Relaxed surfaces of NaMnFe2P3O12 (C2/c)

Miller indices refer to the conventional cell with roughly a = 11.9 Å, b = 12.5 Å, c = 6.4 Å, beta = 113.9°. A slab's termination, or an adsorbate's site, needn't be the most stable one. Unless it was free, the lattice is the bulk crystal's, which may come from another functional.

A (110) slab with CO added as an adsorbate (1 C, 8 Fe, 4 Mn, 4 Na, 49 O and 12 P atoms), relaxed in r2SCAN+U with the first 24 atoms held:
78
Lattice="9.2224 0 0 -3.7269 11.57 0 0 0 22.9324" pbc="T T F"
O 3.208 5.591 6.177
O -3.267 11.376 6.177
O 1.578 2.172 6.299
O 4.327 7.956 6.3
Fe 2.345 3.909 6.767
Fe 5.093 9.694 6.768
P 0.834 1.031 7.07
P 3.582 6.815 7.071
O 4.46 1.009 7.586
O -0.458 1.662 7.639
O -2.016 6.795 7.587
O 2.29 7.447 7.639
O 0.981 4.801 7.655
O 3.729 10.585 7.655
O 3.574 3.361 8.08
O -2.9 9.148 8.081
O 1.695 0.517 8.229
O 5.999 2.943 8.227
O 4.442 6.3 8.231
O -0.476 8.728 8.227
Mn 6.201 5.134 8.304
Mn -0.274 10.919 8.304
P 4.619 2.246 8.421
P -1.856 8.032 8.422
O -1.08 4.188 8.897
O 1.667 9.978 8.908
P 0.31 4.849 9.029
P 3.061 10.634 9.033
Fe 7.733 2.211 9.107
Fe 1.248 8.004 9.093
O 6.609 0.545 9.466
O 0.134 6.33 9.462
O 4.359 1.983 9.935
O -2.119 7.768 9.934
O 1.16 4.1 10.05
O 3.913 9.893 10.057
Na 2.044 1.696 10.223
Na 4.784 7.469 10.218
Na 3.432 4.512 10.283
Na -3.049 10.317 10.305
O 5.682 5.134 10.381
O -0.809 10.935 10.401
O -0.252 1.464 10.527
O 2.47 7.315 10.506
O 6.729 2.917 10.973
O 0.217 8.719 11.011
Fe 5.606 1.249 11.333
Fe -0.874 7.036 11.332
P 6.544 4.398 11.401
P 0.037 10.2 11.437
O -1.288 5.059 11.526
O 1.433 10.856 11.561
P 8.707 1.209 12.039
P 2.226 7.014 12.011
Mn 0.637 4.112 12.12
Mn 3.377 9.891 12.125
O 7.32 0.52 12.229
O 2.448 3.007 12.161
O 0.853 6.306 12.212
O 5.145 8.71 12.176
O 3.287 5.904 12.314
O 0.517 0.094 12.417
O 4.587 1.854 12.787
O 5.88 4.451 12.779
O -1.937 7.556 12.788
O -0.635 10.261 12.815
O -0.349 2.454 12.867
O 2.387 8.235 12.873
P 3.288 2.486 13.335
P 5.992 8.192 13.345
Fe 4.502 5.352 13.64
Fe -1.983 11.142 13.753
O 2.535 1.373 14.108
O 5.242 7.064 14.126
O 3.644 3.704 14.246
O -2.877 9.392 14.258
C -2.004 11.219 16.045
O -2.006 11.251 17.166

A (110) slab with H2O added as an adsorbate (8 Fe, 2 H, 4 Mn, 4 Na, 49 O and 12 P atoms, net moment 2 μB), relaxed in r2SCAN+U with the first 24 atoms held:
79
Lattice="9.2224 0 0 -3.7269 11.57 0 0 0 22.9324" pbc="T T F"
O 3.208 5.591 6.177
O -3.267 11.376 6.177
O 1.578 2.172 6.299
O 4.327 7.956 6.3
Fe 2.345 3.909 6.767
Fe 5.093 9.694 6.768
P 0.834 1.031 7.07
P 3.582 6.815 7.071
O 4.46 1.009 7.586
O -0.458 1.662 7.639
O -2.016 6.795 7.587
O 2.29 7.447 7.639
O 0.981 4.801 7.655
O 3.729 10.585 7.655
O 3.574 3.361 8.08
O -2.9 9.148 8.081
O 1.695 0.517 8.229
O 5.999 2.943 8.227
O 4.442 6.3 8.231
O -0.476 8.728 8.227
Mn 6.201 5.134 8.304
Mn -0.274 10.919 8.304
P 4.619 2.246 8.421
P -1.856 8.032 8.422
O -1.088 4.176 8.888
O 1.675 9.968 8.924
P 0.296 4.835 9.022
P 3.072 10.618 9.036
Fe 7.724 2.185 9.119
Fe 1.238 8.007 9.077
O 6.625 0.525 9.45
O 0.109 6.312 9.468
O 4.338 2.027 9.937
O -2.118 7.773 9.936
O 1.131 4.087 10.067
O 3.921 9.882 10.069
Na 3.46 4.61 10.177
Na 4.8 7.508 10.24
Na 2.091 1.688 10.31
Na -3.03 10.423 10.277
O 5.796 5.179 10.408
O 2.471 7.272 10.429
O -0.732 10.915 10.364
O -0.21 1.372 10.515
O 6.766 2.903 10.924
O 0.256 8.655 10.947
Fe 5.624 1.168 11.262
Fe -0.868 7.041 11.295
P 6.574 4.34 11.413
P 0.037 10.13 11.428
O -1.223 5.003 11.606
O 1.4 10.785 11.727
P 2.297 6.954 11.936
P 8.77 1.219 12.043
Mn 0.495 4.174 12.111
O 3.466 5.96 12.159
O 0.946 6.17 12.163
O 5.19 8.782 12.224
Mn 3.363 9.889 12.153
O 7.433 0.507 12.33
O 2.198 3.457 12.42
O 0.702 0.318 12.546
O -0.392 2.615 12.694
O -0.803 10.044 12.686
O 5.872 4.341 12.77
O -1.951 7.488 12.762
O 2.379 8.168 12.813
O 3.815 1.874 13.412
P 6.021 8.18 13.363
Fe 4.575 5.433 13.599
P 2.724 2.975 13.841
Fe -1.986 10.927 13.852
H 3.709 1.122 14.076
O 5.255 7.089 14.149
O 3.505 4.18 14.44
O -2.83 9.3 14.355
O 1.681 2.425 14.713
O -0.714 11.548 15.04
H -0.121 10.858 15.363

A (110) slab with H2O added as an adsorbate (8 Fe, 2 H, 4 Mn, 4 Na, 49 O and 12 P atoms), relaxed in r2SCAN+U with the first 24 atoms held:
79
Lattice="9.2224 0 0 -3.7269 11.57 0 0 0 22.9324" pbc="T T F"
O 3.208 5.591 6.177
O -3.267 11.376 6.177
O 1.578 2.172 6.299
O 4.327 7.956 6.3
Fe 2.345 3.909 6.767
Fe 5.093 9.694 6.768
P 0.834 1.031 7.07
P 3.582 6.815 7.071
O 4.46 1.009 7.586
O -0.458 1.662 7.639
O -2.016 6.795 7.587
O 2.29 7.447 7.639
O 0.981 4.801 7.655
O 3.729 10.585 7.655
O 3.574 3.361 8.08
O -2.9 9.148 8.081
O 1.695 0.517 8.229
O 5.999 2.943 8.227
O 4.442 6.3 8.231
O -0.476 8.728 8.227
Mn 6.201 5.134 8.304
Mn -0.274 10.919 8.304
P 4.619 2.246 8.421
P -1.856 8.032 8.422
O -1.08 4.196 8.9
O 1.671 9.977 8.916
P 0.314 4.854 9.031
P 3.067 10.632 9.034
Fe 7.724 2.226 9.089
Fe 1.249 8.005 9.094
O 6.619 0.543 9.473
O 0.133 6.335 9.464
O 4.361 1.982 9.935
O -2.119 7.769 9.936
O 1.166 4.111 10.052
O 3.922 9.887 10.052
Na 4.78 7.426 10.234
Na 2.047 1.628 10.251
Na 3.438 4.454 10.316
Na -3.016 10.181 10.349
O 5.687 5.132 10.389
O -0.795 10.926 10.391
O -0.268 1.578 10.522
O 2.467 7.324 10.514
O 6.718 2.915 10.998
O 0.212 8.717 11.035
Fe 5.609 1.239 11.329
Fe -0.87 7.036 11.346
P 6.543 4.398 11.416
O -1.281 5.047 11.54
P 0.025 10.202 11.457
O 1.429 10.853 11.583
P 8.727 1.19 12.002
P 2.225 7.002 12.016
Mn 0.631 4.079 12.109
Mn 3.358 9.858 12.099
O 0.58 0.085 12.249
O 7.353 0.491 12.213
O 2.451 2.996 12.162
O 0.856 6.288 12.214
O 5.148 8.707 12.177
O 3.295 5.897 12.308
O 4.606 1.865 12.782
O 5.884 4.467 12.796
O -1.933 7.564 12.799
O -0.67 10.284 12.816
O -0.308 2.368 12.941
O 2.386 8.216 12.89
P 3.299 2.478 13.336
P 5.995 8.203 13.356
Fe 4.499 5.36 13.652
Fe -2.057 11.181 13.743
O 2.555 1.362 14.101
O 5.242 7.074 14.134
O 3.647 3.703 14.242
O -2.89 9.413 14.26
H 0.022 1.299 14.724
O 0.287 0.443 15.111
H 4.987 11.484 15.237

A (110) slab (8 Fe, 4 Mn, 4 Na, 48 O and 12 P atoms), relaxed in r2SCAN+U with the first 24 atoms held:
76
Lattice="9.2224 0 0 -3.7269 11.57 0 0 0 22.9324" pbc="T T F"
O 3.208 5.591 6.177
O -3.267 11.376 6.177
O 1.578 2.172 6.299
O 4.327 7.956 6.3
Fe 2.345 3.909 6.767
Fe 5.093 9.694 6.768
P 0.834 1.031 7.07
P 3.582 6.815 7.071
O 4.46 1.009 7.586
O -0.458 1.662 7.639
O -2.016 6.795 7.587
O 2.29 7.447 7.639
O 0.981 4.801 7.655
O 3.729 10.585 7.655
O 3.574 3.361 8.08
O -2.9 9.148 8.081
O 1.695 0.517 8.229
O 5.999 2.943 8.227
O 4.442 6.3 8.231
O -0.476 8.728 8.227
Mn 6.201 5.134 8.304
Mn -0.274 10.919 8.304
P 4.619 2.246 8.421
P -1.856 8.032 8.422
O -1.08 4.191 8.902
O 1.668 9.976 8.903
P 0.313 4.85 9.032
P 3.06 10.635 9.032
Fe 7.726 2.216 9.097
Fe 1.252 8.001 9.098
O 6.608 0.546 9.464
O 0.133 6.331 9.464
O 4.357 1.985 9.935
O -2.118 7.771 9.936
O 1.164 4.106 10.056
O 3.911 9.891 10.056
Na 2.042 1.7 10.224
Na 4.789 7.485 10.225
Na 3.428 4.546 10.271
Na -3.047 10.328 10.273
O 5.676 5.144 10.389
O -0.8 10.929 10.388
O -0.266 1.499 10.507
O 2.481 7.283 10.507
O 6.711 2.925 10.987
O 0.236 8.71 10.987
Fe 5.599 1.253 11.338
Fe -0.875 7.037 11.339
P 6.532 4.406 11.413
P 0.057 10.191 11.413
O -1.299 5.066 11.54
O 1.449 10.851 11.539
P 8.703 1.221 12.016
P 2.228 7.006 12.016
Mn 0.636 4.111 12.133
Mn 3.383 9.896 12.132
O 7.325 0.522 12.217
O 2.418 2.961 12.193
O 0.851 6.307 12.217
O 5.165 8.747 12.194
O 0.534 0.108 12.345
O 3.282 5.894 12.345
O 4.562 1.814 12.799
O 5.867 4.461 12.793
O -1.913 7.599 12.8
O -0.608 10.246 12.793
O -0.355 2.452 12.862
O 2.393 8.237 12.862
P 3.269 2.448 13.362
P 6.017 8.233 13.362
Fe 4.502 5.358 13.673
Fe -1.973 11.143 13.673
O 2.517 1.313 14.133
O 5.265 7.098 14.133
O 3.635 3.674 14.255
O -2.838 9.459 14.256
